Relaxed point defects in Ag3AsSe4 (Pmn21)

Each is one defect in a periodic cell, named by the atoms that it adds and removes. Nearby atoms may have rearranged, and its site needn't be the most stable one. Unless it was free, the lattice is the bulk crystal's, which may come from another functional.

Pd in place of one Ag atom (Ag17As6PdSe24, charge +1), relaxed in HSE06:
48
Lattice="0 7.4079 -6.6659 7.9753 0 -6.6659 -7.9753 -7.4079 -6.6659" pbc="T T T"
Pd 1.694 1.741 -17.224
As -0.028 -1.468 -16.848
Se 0.152 0.656 -15.754
Ag -2.153 -2.3 -13.751
Ag 5.796 5.265 -13.784
Ag 2.425 -2.094 -13.56
As -3.79 1.426 -13.574
As 3.96 1.491 -13.583
Ag 0.316 -6.253 -13.052
Se -1.938 2.713 -13.029
Se -1.941 -4.835 -12.939
Ag 0.208 1.223 -12.873
Se 0.068 -1.355 -12.559
Se 2.269 2.765 -12.627
Se -3.692 -0.594 -12.465
Se 4.193 -0.535 -12.487
Ag -1.715 2.285 -10.47
Ag 6.214 2.266 -10.545
Ag -1.587 -5.311 -10.358
As -0.164 -1.471 -10.24
Ag 1.484 2.056 -10.056
Se -2.089 -2.681 -9.749
Ag -4.253 -1.177 -9.703
Ag 3.582 -1.122 -9.712
Se 5.953 4.863 -9.669
Ag 3.654 6.248 -9.747
Se 1.608 -2.794 -9.487
Se -6.262 -2.79 -9.352
Se -4.156 1.434 -9.355
Se 1.628 4.687 -9.369
Se -3.967 -6.011 -9.224
Se 3.95 1.443 -9.224
Se -0.414 0.555 -9.087
Ag -2.244 -2.109 -7.213
Ag 2.357 -2.124 -7.044
As 4.089 1.434 -6.888
Ag 2.497 5.31 -6.926
Se -2.032 2.658 -6.47
Ag 0.192 1.198 -6.329
Se 2.294 2.723 -6.099
Se -5.6 -4.696 -5.993
Se 0.038 -1.383 -5.89
Se 4.129 -0.631 -5.842
Se 0.125 6.012 -5.844
As -0.143 -1.435 -3.564
Ag 1.608 2.045 -3.642
Se -2.105 -2.551 -3.02
Se -0.229 0.636 -2.489

Pd in place of one Ag atom (Ag17As6PdSe24, atomic moments summing to 0.8 μB), loosely relaxed in HSE06:
48
Lattice="0 7.4079 -6.6659 7.9753 0 -6.6659 -7.9753 -7.4079 -6.6659" pbc="T T T"
Pd 1.631 1.931 -17.104
As -0.067 -1.445 -16.866
Se 0.002 0.643 -15.784
Ag -2.169 -2.262 -13.765
Ag 5.783 5.246 -13.799
As -3.82 1.459 -13.577
As 4.043 1.483 -13.571
Ag 2.453 -2.111 -13.547
Se -1.919 2.696 -13.063
Ag 0.319 -6.297 -12.981
Se -1.914 -4.833 -13.018
Ag 0.249 1.211 -12.937
Se 0.076 -1.366 -12.561
Se 2.315 2.737 -12.618
Se -3.694 -0.571 -12.471
Ag 6.226 2.232 -10.502
Ag -1.764 2.256 -10.496
Ag -1.633 -5.241 -10.434
As -0.153 -1.473 -10.242
Ag 1.482 2.066 -10.077
Se -2.115 -2.635 -9.778
Ag 3.572 -1.165 -9.715
Ag -4.3 -1.09 -9.7
Se 5.942 4.829 -9.676
Ag 3.674 6.239 -9.722
Se 1.594 -2.845 -9.478
Se -6.279 -2.738 -9.363
Se 1.63 4.683 -9.38
Se -4.151 1.496 -9.267
Se -3.978 -6.014 -9.233
Se 3.931 1.406 -9.226
Se -0.38 0.552 -9.108
Ag -2.242 -2.139 -7.222
Ag 2.384 -2.178 -7.033
As 4.103 1.434 -6.899
Ag 2.508 5.311 -6.918
Se -1.97 2.657 -6.412
Ag 0.235 1.183 -6.319
Se 2.32 2.721 -6.077
Se -5.611 -4.692 -6.02
Se 0.056 -1.4 -5.902
Se 0.108 5.946 -5.861
Se -3.746 -0.555 -5.808
Se 4.136 -0.625 -5.845
As -0.144 -1.443 -3.579
Ag 1.603 2.088 -3.579
Se -2.1 -2.579 -3.038
Se -0.224 0.606 -2.479

Pd in place of one Ag atom (Ag17As6PdSe24, charge -1), relaxed in HSE06:
48
Lattice="0 7.4079 -6.6659 7.9753 0 -6.6659 -7.9753 -7.4079 -6.6659" pbc="T T T"
Pd 1.419 2.171 -17.054
As -0.099 -1.441 -16.895
Se -0.094 0.637 -15.852
Ag -2.204 -2.202 -13.824
Ag 5.805 5.21 -13.781
Ag 2.471 -2.096 -13.552
As -3.823 1.5 -13.565
As 4.157 1.469 -13.576
Se -1.884 -4.804 -13.072
Ag 0.367 1.168 -13.078
Se -1.851 2.632 -13.043
Ag 0.367 -6.266 -12.902
Se 0.071 -1.386 -12.565
Se 2.41 2.695 -12.589
Se -3.702 -0.552 -12.474
Ag -1.644 -5.108 -10.471
Ag -2.058 2.24 -10.463
Ag 6.262 2.187 -10.441
As -0.166 -1.42 -10.24
Ag 1.535 2.062 -10.102
Se -2.149 -2.539 -9.75
Ag 3.591 -1.205 -9.747
Ag -4.357 -0.97 -9.711
Se 5.928 4.778 -9.717
Ag 3.71 6.256 -9.663
Se 1.581 -2.834 -9.468
Se -6.286 -2.705 -9.366
Se 1.663 4.682 -9.377
Se -3.947 -5.99 -9.234
Se -0.397 0.641 -9.181
Se 3.953 1.365 -9.222
Se -4.33 1.613 -9.228
Ag -2.164 -2.216 -7.161
Ag 2.495 -2.241 -7.021
As 4.144 1.429 -6.901
Ag 2.534 5.284 -6.905
Ag 0.289 1.125 -6.414
Se -1.87 2.649 -6.343
Se 2.348 2.698 -6.079
Se -5.566 -4.639 -5.938
Se 0.139 -1.437 -5.901
Se 0.124 5.948 -5.889
Se -3.689 -0.585 -5.806
Se 4.187 -0.617 -5.819
As -0.107 -1.443 -3.578
Ag 1.637 2.131 -3.549
Se -2.068 -2.575 -3.028
Se -0.15 0.588 -2.446
